Relaxed surfaces of AuCu2InBi2 (Cmcm)

Miller indices refer to the conventional cell with roughly a = 12.8 Å, b = 7.7 Å, c = 5.3 Å. A slab's termination, or an adsorbate's site, needn't be the most stable one. Unless it was free, the lattice is the bulk crystal's, which may come from another functional.

A (311) slab (12 Au, 24 Bi, 24 Cu and 12 In atoms), relaxed in RPBE with the first 30 atoms held:
72
Lattice="9.4927 0 0 -0.0774 18.8324 0 0 0 23.9507" pbc="T T F"
Cu 9.463 6.264 10.335
Cu 9.424 15.681 10.335
Au 3.088 3.125 10.394
Au 3.049 12.542 10.394
Cu 6.167 9.403 10.452
Cu 6.128 18.819 10.452
Bi 7.686 4.34 11.654
In 4.321 7.647 11.671
Bi 7.648 13.756 11.654
In 4.283 17.063 11.671
Bi 1.162 1.201 11.858
Cu 1.514 7.827 11.917
Bi 1.124 10.617 11.858
Cu 1.475 17.243 11.917
Cu 7.749 1.549 12.034
Au 4.632 4.688 11.975
Cu 7.71 10.965 12.034
Au 4.593 14.104 11.975
Bi 8.101 8.176 12.093
Bi 8.062 17.592 12.093
In 4.942 1.73 12.279
Bi 1.577 5.036 12.297
In 4.903 11.146 12.279
Bi 1.538 14.452 12.297
Cu 3.058 9.39 13.499
Cu 3.019 18.806 13.499
Cu 9.293 3.112 13.615
Au 6.175 6.251 13.557
Cu 9.254 12.528 13.615
Au 6.137 15.667 13.557
Au 9.115 18.7 7.567
Bi 4.529 1.15 8.529
Bi 4.356 10.551 8.543
In 0.995 4.411 8.581
In 0.95 13.778 8.587
Au 1.436 1.679 8.683
Bi 7.424 7.554 8.679
Au 1.232 10.985 8.747
Bi 7.314 16.841 8.698
Bi 4.97 14.402 8.834
Cu 7.83 4.844 8.901
Bi 5.067 5.122 8.868
In 1.63 8.299 8.911
Cu 7.782 14.151 8.893
Cu 4.538 7.852 9.02
Cu 4.529 17.228 8.998
In 1.819 17.745 8.968
Bi 7.777 2.05 9.098
Bi 7.831 11.398 9.108
Cu 2.714 6.148 9.969
Cu 2.688 15.496 9.958
Cu 6.536 3.296 13.993
Cu 6.51 12.645 13.982
Bi 1.394 7.395 14.843
Cu 4.686 10.941 14.93
Bi 1.448 16.743 14.853
In 7.405 1.048 14.983
Cu 4.696 1.565 14.952
In 7.594 10.494 15.04
Cu 1.395 13.948 15.049
Bi 4.254 4.391 15.117
Cu 1.443 4.642 15.057
Bi 4.157 13.671 15.082
Au 7.992 7.807 15.204
Bi 1.91 1.951 15.253
Bi 1.8 11.239 15.271
Au 7.789 17.114 15.268
In 8.275 5.015 15.363
Bi 4.868 8.242 15.408
In 8.229 14.381 15.369
Bi 4.695 17.643 15.422
Au 0.109 0.092 16.384

A (311) slab (12 Au, 24 Bi, 24 Cu and 12 In atoms), relaxed in RPBE with the first 45 atoms held:
72
Lattice="9.4927 0 0 -0.0774 18.8324 0 0 0 23.9507" pbc="T T F"
Au 9.115 18.7 6.317
Bi 4.529 1.15 7.279
In 0.995 4.411 7.331
Bi 4.356 10.551 7.293
In 0.95 13.778 7.337
Au 1.436 1.679 7.433
Bi 7.424 7.554 7.429
Bi 7.314 16.841 7.448
Au 1.232 10.985 7.497
Bi 5.067 5.122 7.618
Cu 7.782 14.151 7.643
Bi 4.97 14.402 7.584
Cu 7.83 4.844 7.651
In 1.63 8.299 7.661
Cu 4.529 17.228 7.748
In 1.819 17.745 7.718
Bi 7.777 2.05 7.848
Cu 4.538 7.852 7.77
Bi 7.831 11.398 7.858
Cu 2.714 6.148 8.719
Cu 2.688 15.496 8.708
Au 3.088 3.125 9.144
Cu 9.463 6.264 9.085
Au 3.049 12.542 9.144
Cu 9.424 15.681 9.085
Cu 6.167 9.403 9.202
Cu 6.128 18.819 9.202
Bi 7.686 4.34 10.404
In 4.321 7.647 10.421
Bi 7.648 13.756 10.404
In 4.283 17.063 10.421
Bi 1.162 1.201 10.608
Bi 1.124 10.617 10.608
Au 4.632 4.688 10.725
Cu 1.514 7.827 10.667
Au 4.593 14.104 10.725
Cu 1.475 17.243 10.667
Cu 7.749 1.549 10.784
Bi 8.101 8.176 10.843
Cu 7.71 10.965 10.784
Bi 8.062 17.592 10.843
In 4.942 1.73 11.029
Bi 1.577 5.036 11.047
In 4.903 11.146 11.029
Bi 1.538 14.452 11.047
Cu 3.059 9.324 12.295
Cu 3.007 18.763 12.255
Au 6.087 6.42 12.398
Au 5.995 15.784 12.438
Cu 9.187 2.879 12.511
Cu 9.123 12.229 12.544
Cu 6.536 3.227 12.736
Cu 6.459 12.632 12.721
Bi 1.399 7.343 13.615
Bi 1.405 16.701 13.608
Cu 4.677 1.549 13.693
Cu 4.618 10.944 13.681
In 7.356 0.997 13.838
Bi 4.247 4.388 13.799
Cu 1.396 4.573 13.785
In 7.403 10.414 13.828
Bi 4.099 13.665 13.829
Cu 1.324 13.859 13.753
Bi 1.911 1.907 14.033
In 8.229 4.995 14.04
Au 8.046 7.787 14.012
In 8.188 14.362 14.02
Bi 1.791 11.176 14.072
Au 7.796 17.089 14.082
Bi 4.818 8.274 14.291
Bi 4.623 17.664 14.275
Au 0.119 0.063 15.186

A (311) slab with H added as an adsorbate (12 Au, 24 Bi, 24 Cu, 1 H and 12 In atoms), relaxed in RPBE with the first 45 atoms held:
73
Lattice="9.4927 0 0 -0.0774 18.8324 0 0 0 23.9507" pbc="T T F"
Au 9.115 18.7 6.317
Bi 4.529 1.15 7.279
In 0.995 4.411 7.331
Bi 4.356 10.551 7.293
In 0.95 13.778 7.337
Au 1.436 1.679 7.433
Bi 7.424 7.554 7.429
Bi 7.314 16.841 7.448
Au 1.232 10.985 7.497
Bi 5.067 5.122 7.618
Cu 7.782 14.151 7.643
Bi 4.97 14.402 7.584
Cu 7.83 4.844 7.651
In 1.63 8.299 7.661
Cu 4.529 17.228 7.748
In 1.819 17.745 7.718
Bi 7.777 2.05 7.848
Cu 4.538 7.852 7.77
Bi 7.831 11.398 7.858
Cu 2.714 6.148 8.719
Cu 2.688 15.496 8.708
Au 3.088 3.125 9.144
Cu 9.463 6.264 9.085
Au 3.049 12.542 9.144
Cu 9.424 15.681 9.085
Cu 6.167 9.403 9.202
Cu 6.128 18.819 9.202
Bi 7.686 4.34 10.404
In 4.321 7.647 10.421
Bi 7.648 13.756 10.404
In 4.283 17.063 10.421
Bi 1.162 1.201 10.608
Bi 1.124 10.617 10.608
Au 4.632 4.688 10.725
Cu 1.514 7.827 10.667
Au 4.593 14.104 10.725
Cu 1.475 17.243 10.667
Cu 7.749 1.549 10.784
Bi 8.101 8.176 10.843
Cu 7.71 10.965 10.784
Bi 8.062 17.592 10.843
In 4.942 1.73 11.029
Bi 1.577 5.036 11.047
In 4.903 11.146 11.029
Bi 1.538 14.452 11.047
Cu 3.052 9.318 12.303
Cu 2.994 18.748 12.268
Au 6.068 6.397 12.415
Au 6.027 15.812 12.44
Cu 9.153 2.846 12.53
Cu 9.113 12.247 12.55
Cu 6.541 3.189 12.738
Cu 6.465 12.635 12.727
Bi 1.392 7.309 13.625
Bi 1.378 16.729 13.633
Cu 4.653 1.537 13.683
Cu 4.618 10.964 13.681
Bi 4.175 4.295 13.8
Cu 1.365 4.512 13.764
In 7.404 10.418 13.83
Bi 4.094 13.692 13.799
Cu 1.298 13.9 13.755
In 7.379 1.059 14.028
Bi 1.822 1.816 14.035
In 8.214 4.999 14.009
Au 8.04 7.788 13.993
In 8.167 14.434 13.969
Au 7.929 17.222 13.982
Bi 1.791 11.202 14.055
Bi 4.826 8.296 14.287
Bi 4.668 17.677 14.268
Au 9.375 18.829 15.696
H 0.711 0.639 16.976

A (311) slab with H added as an adsorbate (12 Au, 24 Bi, 24 Cu, 1 H and 12 In atoms), relaxed in RPBE with the first 45 atoms held:
73
Lattice="9.4927 0 0 -0.0774 18.8324 0 0 0 23.9507" pbc="T T F"
Au 9.115 18.7 6.317
Bi 4.529 1.15 7.279
In 0.995 4.411 7.331
Bi 4.356 10.551 7.293
In 0.95 13.778 7.337
Au 1.436 1.679 7.433
Bi 7.424 7.554 7.429
Bi 7.314 16.841 7.448
Au 1.232 10.985 7.497
Bi 5.067 5.122 7.618
Cu 7.782 14.151 7.643
Bi 4.97 14.402 7.584
Cu 7.83 4.844 7.651
In 1.63 8.299 7.661
Cu 4.529 17.228 7.748
In 1.819 17.745 7.718
Bi 7.777 2.05 7.848
Cu 4.538 7.852 7.77
Bi 7.831 11.398 7.858
Cu 2.714 6.148 8.719
Cu 2.688 15.496 8.708
Au 3.088 3.125 9.144
Cu 9.463 6.264 9.085
Au 3.049 12.542 9.144
Cu 9.424 15.681 9.085
Cu 6.167 9.403 9.202
Cu 6.128 18.819 9.202
Bi 7.686 4.34 10.404
In 4.321 7.647 10.421
Bi 7.648 13.756 10.404
In 4.283 17.063 10.421
Bi 1.162 1.201 10.608
Bi 1.124 10.617 10.608
Au 4.632 4.688 10.725
Cu 1.514 7.827 10.667
Au 4.593 14.104 10.725
Cu 1.475 17.243 10.667
Cu 7.749 1.549 10.784
Bi 8.101 8.176 10.843
Cu 7.71 10.965 10.784
Bi 8.062 17.592 10.843
In 4.942 1.73 11.029
Bi 1.577 5.036 11.047
In 4.903 11.146 11.029
Bi 1.538 14.452 11.047
Cu 3.003 18.789 12.227
Cu 3.057 9.332 12.299
Au 6.083 6.438 12.401
Cu 9.183 2.882 12.507
Au 6.007 15.871 12.461
Cu 9.128 12.218 12.559
Cu 6.52 3.217 12.745
Cu 6.488 12.589 12.715
Bi 1.407 16.725 13.528
In 7.343 0.857 13.595
Bi 1.415 7.325 13.594
Cu 4.644 1.546 13.695
Cu 4.632 10.95 13.685
Cu 1.329 13.87 13.738
Bi 4.278 4.418 13.77
Cu 1.381 4.537 13.78
Bi 4.12 13.682 13.774
In 7.409 10.383 13.858
Au 8.071 7.759 14.013
In 8.193 14.382 13.97
Bi 1.828 1.847 14.09
In 8.2 4.964 14.072
Bi 1.813 11.186 14.077
Bi 4.804 8.284 14.299
Bi 4.458 17.662 14.319
Au 7.498 16.98 14.501
Au 0.053 0.03 15.222
H 8.33 17.641 15.928

A (311) slab (12 Au, 24 Bi, 24 Cu and 12 In atoms), relaxed in RPBE with the first 45 atoms held:
72
Lattice="9.4927 0 0 -0.0774 18.8324 0 0 0 23.9507" pbc="T T F"
Au 9.115 18.7 6.317
Bi 4.529 1.15 7.279
In 0.995 4.411 7.331
Bi 4.356 10.551 7.293
In 0.95 13.778 7.337
Au 1.436 1.679 7.433
Bi 7.424 7.554 7.429
Bi 7.314 16.841 7.448
Au 1.232 10.985 7.497
Bi 5.067 5.122 7.618
Cu 7.782 14.151 7.643
Bi 4.97 14.402 7.584
Cu 7.83 4.844 7.651
In 1.63 8.299 7.661
Cu 4.529 17.228 7.748
In 1.819 17.745 7.718
Bi 7.777 2.05 7.848
Cu 4.538 7.852 7.77
Bi 7.831 11.398 7.858
Cu 2.714 6.148 8.719
Cu 2.688 15.496 8.708
Au 3.088 3.125 9.144
Cu 9.463 6.264 9.085
Au 3.049 12.542 9.144
Cu 9.424 15.681 9.085
Cu 6.167 9.403 9.202
Cu 6.128 18.819 9.202
Bi 7.686 4.34 10.404
In 4.321 7.647 10.421
Bi 7.648 13.756 10.404
In 4.283 17.063 10.421
Bi 1.162 1.201 10.608
Bi 1.124 10.617 10.608
Au 4.632 4.688 10.725
Cu 1.514 7.827 10.667
Au 4.593 14.104 10.725
Cu 1.475 17.243 10.667
Cu 7.749 1.549 10.784
Bi 8.101 8.176 10.843
Cu 7.71 10.965 10.784
Bi 8.062 17.592 10.843
In 4.942 1.73 11.029
Bi 1.577 5.036 11.047
In 4.903 11.146 11.029
Bi 1.538 14.452 11.047
Cu 3.059 9.326 12.299
Cu 3.004 18.766 12.257
Au 6.077 6.43 12.399
Au 5.992 15.798 12.432
Cu 9.182 2.869 12.524
Cu 9.123 12.235 12.543
Cu 6.548 3.2 12.733
Cu 6.463 12.624 12.717
Bi 1.396 7.341 13.609
Bi 1.419 16.704 13.617
Cu 4.667 1.557 13.697
Cu 4.62 10.958 13.683
Cu 1.317 13.863 13.747
Bi 4.259 4.385 13.798
Cu 1.394 4.572 13.777
Bi 4.101 13.676 13.819
In 7.404 10.42 13.852
In 7.325 1.026 13.965
Bi 1.911 1.914 14.044
In 8.216 4.998 14.019
Au 8.048 7.79 14.005
In 8.18 14.377 14.015
Bi 1.792 11.18 14.068
Au 7.797 17.108 14.058
Bi 4.82 8.294 14.297
Bi 4.616 17.68 14.289
Au 0.128 0.056 15.182

A (311) slab with S added as an adsorbate (12 Au, 24 Bi, 24 Cu, 12 In and 1 S atoms), relaxed in RPBE with the first 45 atoms held:
73
Lattice="9.4927 0 0 -0.0774 18.8324 0 0 0 23.9507" pbc="T T F"
Au 9.115 18.7 6.317
Bi 4.529 1.15 7.279
In 0.995 4.411 7.331
Bi 4.356 10.551 7.293
In 0.95 13.778 7.337
Au 1.436 1.679 7.433
Bi 7.424 7.554 7.429
Bi 7.314 16.841 7.448
Au 1.232 10.985 7.497
Bi 5.067 5.122 7.618
Cu 7.782 14.151 7.643
Bi 4.97 14.402 7.584
Cu 7.83 4.844 7.651
In 1.63 8.299 7.661
Cu 4.529 17.228 7.748
In 1.819 17.745 7.718
Bi 7.777 2.05 7.848
Cu 4.538 7.852 7.77
Bi 7.831 11.398 7.858
Cu 2.714 6.148 8.719
Cu 2.688 15.496 8.708
Au 3.088 3.125 9.144
Cu 9.463 6.264 9.085
Au 3.049 12.542 9.144
Cu 9.424 15.681 9.085
Cu 6.167 9.403 9.202
Cu 6.128 18.819 9.202
Bi 7.686 4.34 10.404
In 4.321 7.647 10.421
Bi 7.648 13.756 10.404
In 4.283 17.063 10.421
Bi 1.162 1.201 10.608
Bi 1.124 10.617 10.608
Au 4.632 4.688 10.725
Cu 1.514 7.827 10.667
Au 4.593 14.104 10.725
Cu 1.475 17.243 10.667
Cu 7.749 1.549 10.784
Bi 8.101 8.176 10.843
Cu 7.71 10.965 10.784
Bi 8.062 17.592 10.843
In 4.942 1.73 11.029
Bi 1.577 5.036 11.047
In 4.903 11.146 11.029
Bi 1.538 14.452 11.047
Au 6.146 6.42 12.336
Cu 3.079 9.382 12.314
Cu 2.925 18.821 12.338
Cu 9.234 12.343 12.414
Au 6.052 15.823 12.398
Cu 9.182 2.842 12.602
Cu 6.609 12.43 12.679
Cu 6.586 3.062 12.77
Au 0.125 0.315 13.32
Bi 1.484 7.292 13.609
Cu 4.593 1.558 13.695
Bi 4.26 4.418 13.707
Bi 4.008 13.892 13.664
Bi 1.532 16.637 13.707
Cu 1.415 4.5 13.766
Cu 4.623 10.906 13.753
Cu 1.215 13.875 13.816
In 8.221 4.927 14.02
In 8.059 10.353 13.953
Au 8.009 7.671 14.067
Bi 1.762 11.213 14.087
In 8.09 14.378 14.058
Au 7.835 17.121 14.141
Bi 4.702 8.135 14.216
Bi 4.592 17.605 14.273
In 7.14 1.018 14.422
Bi 2.042 2.015 14.571
S 6.211 12.055 14.951

A (311) slab with S added as an adsorbate (12 Au, 24 Bi, 24 Cu, 12 In and 1 S atoms), relaxed in RPBE with the first 45 atoms held:
73
Lattice="9.4927 0 0 -0.0774 18.8324 0 0 0 23.9507" pbc="T T F"
Au 9.115 18.7 6.317
Bi 4.529 1.15 7.279
In 0.995 4.411 7.331
Bi 4.356 10.551 7.293
In 0.95 13.778 7.337
Au 1.436 1.679 7.433
Bi 7.424 7.554 7.429
Bi 7.314 16.841 7.448
Au 1.232 10.985 7.497
Bi 5.067 5.122 7.618
Cu 7.782 14.151 7.643
Bi 4.97 14.402 7.584
Cu 7.83 4.844 7.651
In 1.63 8.299 7.661
Cu 4.529 17.228 7.748
In 1.819 17.745 7.718
Bi 7.777 2.05 7.848
Cu 4.538 7.852 7.77
Bi 7.831 11.398 7.858
Cu 2.714 6.148 8.719
Cu 2.688 15.496 8.708
Au 3.088 3.125 9.144
Cu 9.463 6.264 9.085
Au 3.049 12.542 9.144
Cu 9.424 15.681 9.085
Cu 6.167 9.403 9.202
Cu 6.128 18.819 9.202
Bi 7.686 4.34 10.404
In 4.321 7.647 10.421
Bi 7.648 13.756 10.404
In 4.283 17.063 10.421
Bi 1.162 1.201 10.608
Bi 1.124 10.617 10.608
Au 4.632 4.688 10.725
Cu 1.514 7.827 10.667
Au 4.593 14.104 10.725
Cu 1.475 17.243 10.667
Cu 7.749 1.549 10.784
Bi 8.101 8.176 10.843
Cu 7.71 10.965 10.784
Bi 8.062 17.592 10.843
In 4.942 1.73 11.029
Bi 1.577 5.036 11.047
In 4.903 11.146 11.029
Bi 1.538 14.452 11.047
Au 6.157 6.47 12.306
Cu 3.074 9.314 12.318
Cu 3.036 18.786 12.273
Au 6.05 15.786 12.423
Cu 9.221 2.9 12.485
Cu 9.14 12.244 12.524
Cu 6.544 3.209 12.69
Cu 6.476 12.612 12.715
In 7.448 0.801 13.552
Bi 1.333 7.395 13.622
Bi 1.44 16.694 13.603
Cu 4.64 10.94 13.68
Cu 4.665 1.345 13.794
Cu 1.322 4.564 13.823
Bi 4.068 4.969 13.771
Bi 4.107 13.666 13.796
Cu 1.329 13.854 13.751
In 7.463 10.48 13.909
Bi 1.871 1.926 14.027
In 8.21 5.057 13.973
In 8.198 14.341 14.034
Au 7.951 7.836 14.091
Bi 1.807 11.184 14.071
Bi 4.539 17.478 14.289
Bi 4.856 8.276 14.362
Au 7.695 17 14.357
S 5.714 3.047 14.846
Au 0.132 0.041 15.114

A (311) slab with H added as an adsorbate (12 Au, 24 Bi, 24 Cu, 1 H and 12 In atoms), relaxed in RPBE with the first 45 atoms held:
73
Lattice="9.4927 0 0 -0.0774 18.8324 0 0 0 23.9507" pbc="T T F"
Au 9.115 18.7 6.317
Bi 4.529 1.15 7.279
In 0.995 4.411 7.331
Bi 4.356 10.551 7.293
In 0.95 13.778 7.337
Au 1.436 1.679 7.433
Bi 7.424 7.554 7.429
Bi 7.314 16.841 7.448
Au 1.232 10.985 7.497
Bi 5.067 5.122 7.618
Cu 7.782 14.151 7.643
Bi 4.97 14.402 7.584
Cu 7.83 4.844 7.651
In 1.63 8.299 7.661
Cu 4.529 17.228 7.748
In 1.819 17.745 7.718
Bi 7.777 2.05 7.848
Cu 4.538 7.852 7.77
Bi 7.831 11.398 7.858
Cu 2.714 6.148 8.719
Cu 2.688 15.496 8.708
Au 3.088 3.125 9.144
Cu 9.463 6.264 9.085
Au 3.049 12.542 9.144
Cu 9.424 15.681 9.085
Cu 6.167 9.403 9.202
Cu 6.128 18.819 9.202
Bi 7.686 4.34 10.404
In 4.321 7.647 10.421
Bi 7.648 13.756 10.404
In 4.283 17.063 10.421
Bi 1.162 1.201 10.608
Bi 1.124 10.617 10.608
Au 4.632 4.688 10.725
Cu 1.514 7.827 10.667
Au 4.593 14.104 10.725
Cu 1.475 17.243 10.667
Cu 7.749 1.549 10.784
Bi 8.101 8.176 10.843
Cu 7.71 10.965 10.784
Bi 8.062 17.592 10.843
In 4.942 1.73 11.029
Bi 1.577 5.036 11.047
In 4.903 11.146 11.029
Bi 1.538 14.452 11.047
Cu 3.017 9.336 12.23
Au 6.169 6.491 12.39
Cu 2.924 18.817 12.353
Au 5.97 15.777 12.48
Cu 9.158 2.825 12.64
Cu 9.062 12.195 12.575
Cu 6.555 3.119 12.742
Cu 6.398 12.685 12.732
Au 0.266 0.334 13.394
Bi 1.37 7.322 13.534
Cu 4.579 1.592 13.701
Bi 4.237 4.431 13.707
In 7.257 10.332 13.655
Cu 4.526 10.913 13.681
Cu 1.27 13.768 13.739
Bi 1.502 16.583 13.689
Cu 1.383 4.532 13.773
In 8.209 5.007 13.949
Bi 4.068 13.64 13.884
In 8.151 14.366 14.019
Au 7.919 17.103 14.032
Bi 1.731 11.117 14.097
In 7.161 0.979 14.181
Bi 4.564 8.191 14.239
Au 7.786 7.727 14.32
Bi 4.622 17.662 14.279
Bi 2.069 2.091 14.661
H 8.437 8.468 15.607

A (311) slab with H added as an adsorbate (12 Au, 24 Bi, 24 Cu, 1 H and 12 In atoms), relaxed in RPBE with the first 45 atoms held:
73
Lattice="9.4927 0 0 -0.0774 18.8324 0 0 0 23.9507" pbc="T T F"
Au 9.115 18.7 6.317
Bi 4.529 1.15 7.279
In 0.995 4.411 7.331
Bi 4.356 10.551 7.293
In 0.95 13.778 7.337
Au 1.436 1.679 7.433
Bi 7.424 7.554 7.429
Bi 7.314 16.841 7.448
Au 1.232 10.985 7.497
Bi 5.067 5.122 7.618
Cu 7.782 14.151 7.643
Bi 4.97 14.402 7.584
Cu 7.83 4.844 7.651
In 1.63 8.299 7.661
Cu 4.529 17.228 7.748
In 1.819 17.745 7.718
Bi 7.777 2.05 7.848
Cu 4.538 7.852 7.77
Bi 7.831 11.398 7.858
Cu 2.714 6.148 8.719
Cu 2.688 15.496 8.708
Au 3.088 3.125 9.144
Cu 9.463 6.264 9.085
Au 3.049 12.542 9.144
Cu 9.424 15.681 9.085
Cu 6.167 9.403 9.202
Cu 6.128 18.819 9.202
Bi 7.686 4.34 10.404
In 4.321 7.647 10.421
Bi 7.648 13.756 10.404
In 4.283 17.063 10.421
Bi 1.162 1.201 10.608
Bi 1.124 10.617 10.608
Au 4.632 4.688 10.725
Cu 1.514 7.827 10.667
Au 4.593 14.104 10.725
Cu 1.475 17.243 10.667
Cu 7.749 1.549 10.784
Bi 8.101 8.176 10.843
Cu 7.71 10.965 10.784
Bi 8.062 17.592 10.843
In 4.942 1.73 11.029
Bi 1.577 5.036 11.047
In 4.903 11.146 11.029
Bi 1.538 14.452 11.047
Cu 3.046 9.318 12.286
Cu 2.913 18.797 12.303
Au 6.1 6.436 12.381
Au 6.08 15.916 12.446
Cu 9.105 12.185 12.578
Cu 9.116 2.753 12.687
Cu 6.5 12.552 12.726
Cu 6.511 3.143 12.759
Au 0.019 0.138 13.215
Bi 1.417 7.298 13.609
Cu 4.504 1.565 13.676
Bi 4.197 4.399 13.742
Cu 4.621 10.941 13.683
Bi 4.132 13.696 13.725
Cu 1.277 13.796 13.733
Bi 1.47 16.594 13.661
Cu 1.349 4.497 13.758
In 7.408 10.362 13.892
In 8.149 14.418 13.94
In 8.18 4.966 14
Au 8.071 7.746 14.022
Bi 1.804 11.152 14.076
In 7.066 0.951 14.192
Bi 4.784 8.262 14.271
Bi 4.491 17.62 14.292
Bi 1.911 1.956 14.481
Au 7.554 17.011 14.617
H 8.11 17.284 16.112

A (311) slab with H added as an adsorbate (12 Au, 24 Bi, 24 Cu, 1 H and 12 In atoms), relaxed in RPBE with the first 45 atoms held:
73
Lattice="9.4927 0 0 -0.0774 18.8324 0 0 0 23.9507" pbc="T T F"
Au 9.115 18.7 6.317
Bi 4.529 1.15 7.279
In 0.995 4.411 7.331
Bi 4.356 10.551 7.293
In 0.95 13.778 7.337
Au 1.436 1.679 7.433
Bi 7.424 7.554 7.429
Bi 7.314 16.841 7.448
Au 1.232 10.985 7.497
Bi 5.067 5.122 7.618
Cu 7.782 14.151 7.643
Bi 4.97 14.402 7.584
Cu 7.83 4.844 7.651
In 1.63 8.299 7.661
Cu 4.529 17.228 7.748
In 1.819 17.745 7.718
Bi 7.777 2.05 7.848
Cu 4.538 7.852 7.77
Bi 7.831 11.398 7.858
Cu 2.714 6.148 8.719
Cu 2.688 15.496 8.708
Au 3.088 3.125 9.144
Cu 9.463 6.264 9.085
Au 3.049 12.542 9.144
Cu 9.424 15.681 9.085
Cu 6.167 9.403 9.202
Cu 6.128 18.819 9.202
Bi 7.686 4.34 10.404
In 4.321 7.647 10.421
Bi 7.648 13.756 10.404
In 4.283 17.063 10.421
Bi 1.162 1.201 10.608
Bi 1.124 10.617 10.608
Au 4.632 4.688 10.725
Cu 1.514 7.827 10.667
Au 4.593 14.104 10.725
Cu 1.475 17.243 10.667
Cu 7.749 1.549 10.784
Bi 8.101 8.176 10.843
Cu 7.71 10.965 10.784
Bi 8.062 17.592 10.843
In 4.942 1.73 11.029
Bi 1.577 5.036 11.047
In 4.903 11.146 11.029
Bi 1.538 14.452 11.047
Cu 3.024 0.006 12.347
Cu 3.069 9.304 12.274
Au 6.128 6.454 12.355
Au 5.962 15.849 12.447
Cu 9.126 12.234 12.481
Cu 9.205 2.864 12.574
Cu 6.594 3.098 12.75
Cu 6.522 12.538 12.759
Au 0.277 0.4 13.413
Bi 1.457 7.31 13.604
Bi 1.535 16.647 13.61
Cu 4.611 1.598 13.697
Bi 4.291 4.422 13.75
Cu 4.652 10.904 13.677
Cu 1.427 4.531 13.784
Bi 4.08 13.627 13.761
In 7.468 10.368 13.896
Cu 1.257 13.816 13.931
In 8.228 4.973 13.987
Au 8.101 7.745 14.021
Bi 1.797 11.145 13.99
Au 8.005 17.058 13.952
In 8.045 14.306 14.109
In 7.168 0.935 14.207
Bi 4.805 8.245 14.278
Bi 4.613 17.681 14.301
Bi 2.119 2.101 14.686
H 0.288 14.121 15.187

A (311) slab (12 Au, 24 Bi, 24 Cu and 12 In atoms), relaxed in RPBE with the first 45 atoms held:
72
Lattice="9.4927 0 0 -0.0774 18.8324 0 0 0 23.9507" pbc="T T F"
Au 9.115 18.7 6.317
Bi 4.529 1.15 7.279
In 0.995 4.411 7.331
Bi 4.356 10.551 7.293
In 0.95 13.778 7.337
Au 1.436 1.679 7.433
Bi 7.424 7.554 7.429
Bi 7.314 16.841 7.448
Au 1.232 10.985 7.497
Bi 5.067 5.122 7.618
Cu 7.782 14.151 7.643
Bi 4.97 14.402 7.584
Cu 7.83 4.844 7.651
In 1.63 8.299 7.661
Cu 4.529 17.228 7.748
In 1.819 17.745 7.718
Bi 7.777 2.05 7.848
Cu 4.538 7.852 7.77
Bi 7.831 11.398 7.858
Cu 2.714 6.148 8.719
Cu 2.688 15.496 8.708
Au 3.088 3.125 9.144
Cu 9.463 6.264 9.085
Au 3.049 12.542 9.144
Cu 9.424 15.681 9.085
Cu 6.167 9.403 9.202
Cu 6.128 18.819 9.202
Bi 7.686 4.34 10.404
In 4.321 7.647 10.421
Bi 7.648 13.756 10.404
In 4.283 17.063 10.421
Bi 1.162 1.201 10.608
Bi 1.124 10.617 10.608
Au 4.632 4.688 10.725
Cu 1.514 7.827 10.667
Au 4.593 14.104 10.725
Cu 1.475 17.243 10.667
Cu 7.749 1.549 10.784
Bi 8.101 8.176 10.843
Cu 7.71 10.965 10.784
Bi 8.062 17.592 10.843
In 4.942 1.73 11.029
Bi 1.577 5.036 11.047
In 4.903 11.146 11.029
Bi 1.538 14.452 11.047
Cu 3.058 9.32 12.281
Cu 2.933 18.813 12.348
Au 6.117 6.454 12.362
Au 5.984 15.798 12.459
Cu 9.172 2.848 12.607
Cu 9.094 12.211 12.564
Cu 6.56 3.133 12.744
Cu 6.459 12.618 12.723
Au 0.263 0.361 13.395
Bi 1.424 7.327 13.614
Cu 4.577 1.6 13.699
Bi 4.247 4.427 13.738
Cu 4.609 10.937 13.686
Cu 1.286 13.788 13.74
Bi 1.499 16.602 13.691
Cu 1.395 4.542 13.785
In 7.386 10.397 13.849
Bi 4.097 13.654 13.829
In 8.217 5.002 13.981
Au 8.068 7.781 14.024
In 8.154 14.369 14.011
Au 7.928 17.112 14.017
Bi 1.789 11.138 14.072
In 7.159 0.987 14.194
Bi 4.792 8.26 14.278
Bi 4.623 17.67 14.281
Bi 2.073 2.101 14.672
